Relaxed structures from a DFT study of interstitial Au in Si3N4 (P63/m)

They can include metastable forms and reference structures, such as a clean host or a free molecule. Learned potentials proposed many of the starting structures, and made any amorphous part.

A periodic cell (AuN96Si72, net moment 1 μB), relaxed in HSE06:
169
Lattice="0 -13.173 0 11.4082 -6.5865 0 -3.8027 6.5865 11.6245" pbc="T T T"
N 8.623 -15.342 0.73
Si 5.408 -14.694 0.727
Si 10.021 -14.315 0.727
N 5.218 -12.969 0.73
N 8.975 -11.206 0.73
N 1.401 -11.13 0.737
Si -0.216 -10.463 0.735
Si 7.387 -10.509 0.727
N 0.001 -8.757 0.735
N 4.815 -8.759 0.728
N 7.584 -8.793 0.735
Si 1.598 -8.099 0.729
Si 9.169 -8.128 0.735
Si 6.215 -7.738 0.729
N 1.415 -6.377 0.728
N 8.938 -6.394 0.737
N 5.178 -4.623 0.728
Si 3.594 -3.921 0.729
N 1.068 -2.234 0.737
N 3.823 -2.208 0.734
Si 2.455 -1.167 0.735
N 10.387 -17.589 2.174
Si 7.818 -15.844 2.182
N 6.235 -15.14 2.184
N 2.39 -13.373 2.174
N 9.994 -13.375 2.184
Si 5.186 -12.021 2.182
Si 9.812 -11.653 2.182
Si 2.216 -11.641 2.182
N 3.809 -10.977 2.184
N 6.587 -11.002 2.184
Si 4.015 -9.26 2.181
N 2.433 -8.55 2.183
N 10.039 -8.555 2.174
N 6.189 -6.79 2.183
Si 1.381 -5.433 2.181
Si 8.973 -5.432 2.182
Si 6.012 -5.065 2.181
N -0.003 -4.396 2.184
N 2.787 -4.418 2.183
N 7.602 -4.385 2.184
Si 0.218 -2.685 2.182
N 8.627 -15.349 3.635
Si 5.393 -14.694 3.634
Si 10.029 -14.327 3.634
N 5.21 -12.97 3.635
N 1.374 -11.203 3.633
N 8.979 -11.199 3.635
Si -0.213 -10.501 3.631
Si 7.394 -10.496 3.634
N 0 -8.785 3.632
N 4.825 -8.764 3.634
N 7.608 -8.78 3.632
Si 1.592 -8.107 3.633
Si 9.201 -8.106 3.631
Si 6.225 -7.74 3.633
N 1.406 -6.382 3.634
N 9.015 -6.381 3.633
N 5.178 -4.612 3.634
Si 3.591 -3.911 3.633
N 1.018 -2.174 3.634
N 3.8 -2.193 3.632
Si 2.42 -1.151 3.632
Si 5.182 -12.019 5.085
Si 2.211 -11.651 5.086
N 3.803 -10.978 5.085
N 6.586 -10.998 5.086
Si 4.015 -9.262 5.085
N 2.428 -8.558 5.085
N -1.41 -6.79 5.086
N 6.198 -6.79 5.085
Si 1.379 -5.432 5.085
Si 8.985 -5.432 5.086
Si -1.592 -5.065 5.085
Si 6.014 -5.064 5.085
N -0.001 -4.39 5.085
N 2.782 -4.41 5.085
N 7.606 -4.39 5.085
Si 0.212 -2.675 5.086
Si 7.817 -2.675 5.085
N -1.373 -1.969 5.084
N 6.232 -1.97 5.086
N 2.392 -0.203 5.084
N -1.02 2.174 5.084
N 8.624 -15.347 6.537
N 5.213 -12.967 6.537
N 1.375 -11.198 6.537
N 8.979 -11.203 6.537
Si -0.212 -10.497 6.537
Si 7.393 -10.501 6.539
N -0.003 -8.78 6.539
N 4.825 -8.762 6.536
N 7.605 -8.785 6.539
Si 1.591 -8.108 6.537
Si 9.197 -8.107 6.537
Si -1.383 -7.737 6.539
Si 6.226 -7.741 6.537
N 1.407 -6.383 6.536
N 9.011 -6.383 6.537
N 5.176 -4.613 6.536
Si 3.591 -3.91 6.537
N 1.022 -2.177 6.537
N 3.805 -2.194 6.539
Si 5.398 -1.52 6.539
Si 2.423 -1.154 6.537
Si 5.171 -12.019 7.989
N 3.8 -10.972 7.986
N 6.584 -11.003 7.997
Si 4.016 -9.257 7.988
N 2.432 -8.553 7.987
N -1.413 -6.787 7.997
N 6.191 -6.789 7.987
Si 1.383 -5.435 7.988
Si -1.586 -5.054 7.989
Si 6.009 -5.066 7.988
N 0.006 -4.391 7.987
N 2.784 -4.416 7.987
N 7.602 -4.396 7.986
Si 0.212 -2.673 7.99
Si 7.823 -2.685 7.989
N -1.37 -1.964 7.987
N 6.237 -1.969 7.997
N 2.386 -0.204 7.987
Si -2.422 1.154 7.989
Si 2.209 1.521 7.989
N -1.016 2.169 7.987
Si 7.389 -10.463 9.436
N 0.02 -8.795 9.436
N 4.821 -8.755 9.441
N 7.606 -8.757 9.436
Si 1.605 -8.107 9.444
Si -1.348 -7.754 9.436
Si 6.219 -7.728 9.444
N 1.415 -6.383 9.441
N 5.172 -4.62 9.441
N -2.401 -4.543 9.434
Si 3.584 -3.923 9.444
N 1.013 -2.172 9.443
N 3.781 -2.206 9.436
Si -2.204 -1.513 9.441
Si 5.366 -1.541 9.436
Si 2.413 -1.152 9.441
N -2.388 0.21 9.443
N 5.135 0.193 9.434
N 1.375 1.964 9.443
Si -0.209 2.666 9.441
N -2.735 4.352 9.434
Au 7.606 -13.173 10.897
Si 5.166 -12.025 10.897
N 3.793 -10.976 10.898
N 6.519 -10.88 10.898
Si 4.022 -9.263 10.898
N 2.438 -8.553 10.898
N -1.274 -6.792 10.898
N 6.188 -6.784 10.898
Si 1.374 -5.437 10.898
Si 6.012 -5.058 10.898
Si -1.589 -5.047 10.898
N 0.006 -4.383 10.898
N 2.781 -4.421 10.898
N 7.609 -4.399 10.898
Si 0.21 -2.669 10.898
Si 7.831 -2.686 10.898
N 6.163 -2.087 10.897
N -1.373 -1.959 10.897
N 2.383 -0.208 10.897
Si -2.417 1.153 10.897
Si 2.207 1.517 10.898
N -1.011 2.169 10.897

A periodic cell (AuN96Si72, charge -2, net moment 1 μB), relaxed in HSE06:
169
Lattice="0 -13.173 0 11.4082 -6.5865 0 -3.8027 6.5865 11.6245" pbc="T T T"
N 8.696 -15.442 0.726
Si 5.384 -14.695 0.726
Si 10.076 -14.301 0.726
N 5.098 -12.958 0.724
Au 7.794 -12.952 0.729
N 1.355 -11.233 0.718
Si -0.228 -10.516 0.721
Si 7.355 -10.452 0.726
N 9.118 -10.418 0.725
N 0.017 -8.817 0.726
N 4.749 -8.714 0.727
N 7.469 -8.71 0.726
Si 9.163 -8.371 0.724
Si 1.587 -8.114 0.728
Si 6.145 -7.682 0.728
N 8.991 -6.464 0.723
N 1.437 -6.387 0.73
N 5.175 -4.598 0.733
Si 3.577 -3.918 0.731
N 1.023 -2.179 0.724
N 3.797 -2.2 0.726
Si 2.413 -1.16 0.723
Si 9.795 -11.669 1.964
Si 8.979 -5.493 2.146
N 10.383 -17.62 2.178
Si 7.841 -15.878 2.177
N 6.235 -15.164 2.173
N 2.388 -13.385 2.18
N 10.191 -13.422 2.228
Si 5.152 -11.987 2.18
Si 2.19 -11.665 2.171
N 3.765 -10.967 2.183
N 6.47 -10.864 2.204
Si 3.998 -9.253 2.186
N 2.411 -8.565 2.192
N 10.087 -8.471 2.227
N 6.13 -6.764 2.199
Si 1.355 -5.435 2.184
Si 6.003 -5.046 2.197
N 0.006 -4.382 2.189
N 2.785 -4.42 2.19
N 7.606 -4.411 2.185
Si 0.208 -2.678 2.186
N 8.633 -15.355 3.631
Si 5.399 -14.69 3.623
Si 10.063 -14.351 3.639
N 5.213 -12.962 3.619
N 1.364 -11.232 3.633
N 8.964 -11.246 3.551
Si -0.22 -10.53 3.63
Si 7.405 -10.49 3.607
N 7.615 -8.767 3.638
N 4.806 -8.743 3.641
Si 1.587 -8.115 3.642
Si 9.21 -8.088 3.636
Si 6.224 -7.736 3.631
N 1.433 -6.389 3.648
N 8.985 -6.372 3.648
Si 3.585 -3.907 3.64
N 1.037 -2.185 3.644
N 3.808 -2.189 3.631
Si 2.421 -1.156 3.633
N 0.015 -8.827 3.673
N 5.178 -4.591 3.66
Si -1.606 -5.079 5.01
Si 5.192 -12.011 5.074
Si 2.213 -11.656 5.082
N 3.804 -10.976 5.079
N 6.591 -10.992 5.073
Si 4.014 -9.257 5.089
N 2.427 -8.563 5.099
N -1.399 -6.805 5.085
N 6.19 -6.786 5.091
Si 1.379 -5.431 5.087
Si 8.969 -5.43 5.089
Si 6.007 -5.061 5.115
N -0.007 -4.397 5.078
N 2.784 -4.406 5.099
N 7.596 -4.382 5.102
Si 0.211 -2.682 5.082
Si 7.819 -2.67 5.082
N -1.367 -1.962 5.094
N 6.236 -1.956 5.078
N 2.4 -0.206 5.088
N -1.026 2.163 5.092
N 8.627 -15.353 6.536
N 5.204 -12.962 6.525
N 1.372 -11.204 6.533
N 8.984 -11.214 6.501
Si -0.216 -10.5 6.537
Si 7.401 -10.503 6.522
N 0.001 -8.785 6.55
N 4.823 -8.76 6.541
N 7.606 -8.785 6.53
Si 1.591 -8.105 6.546
Si 9.196 -8.107 6.537
Si -1.38 -7.742 6.535
Si 6.228 -7.738 6.539
N 1.415 -6.379 6.546
N 9.005 -6.381 6.543
N 1.023 -2.179 6.537
N 3.806 -2.193 6.535
Si 5.396 -1.513 6.531
Si 2.423 -1.156 6.54
N 5.177 -4.623 6.579
Si 3.597 -3.912 6.554
Si 5.173 -12.013 7.982
N 3.795 -10.968 7.979
N 6.586 -11.011 7.972
Si 4.017 -9.254 7.996
N 2.432 -8.546 7.998
N -1.401 -6.792 7.983
N 6.204 -6.804 7.992
Si 1.39 -5.425 7.997
Si -1.589 -5.069 7.963
N 0.003 -4.39 7.987
N 2.787 -4.401 8.002
N 7.594 -4.396 8.004
Si 0.212 -2.672 7.989
Si 7.815 -2.683 7.991
N -1.375 -1.977 7.984
N 6.238 -1.958 7.974
N 2.387 -0.201 7.989
Si -2.431 1.152 7.999
Si 2.206 1.525 7.99
N -1.024 2.177 7.99
Si 5.997 -5.079 8.068
Si 7.389 -10.53 9.434
N 0.004 -8.776 9.447
N 4.831 -8.768 9.446
N 7.62 -8.827 9.405
Si 6.261 -7.763 9.438
Si -1.382 -7.742 9.437
N -2.435 -4.646 9.421
N 1.004 -2.157 9.438
N 3.813 -2.181 9.436
Si -2.216 -1.529 9.439
Si 5.408 -1.501 9.435
Si 2.42 -1.151 9.45
N -2.372 0.197 9.438
N 5.183 0.215 9.422
N 1.373 1.995 9.435
Si -0.221 2.679 9.447
N -2.766 4.402 9.428
Si 1.596 -8.104 9.453
N 1.412 -6.376 9.453
N 5.16 -4.66 9.527
Si 3.602 -3.903 9.47
N 6.283 -1.886 10.843
N 3.804 -10.998 10.894
N 6.582 -11.033 10.887
Si 4.039 -9.291 10.9
N 2.432 -8.578 10.903
N -1.415 -6.798 10.889
N 6.386 -6.835 10.85
Si 1.349 -5.4 10.892
Si -1.613 -5.077 10.887
N -0.037 -4.38 10.887
N 7.611 -4.382 10.89
N 2.668 -4.278 10.872
Si 0.195 -2.667 10.893
Si 7.813 -2.678 10.887
N -1.392 -1.979 10.89
N 2.328 -0.178 10.882
Si 5.178 1.094 10.925
Si -2.448 1.151 10.9
Si 2.201 1.54 10.895
N -1.019 2.166 10.896
Si 5.991 -5.082 11.113
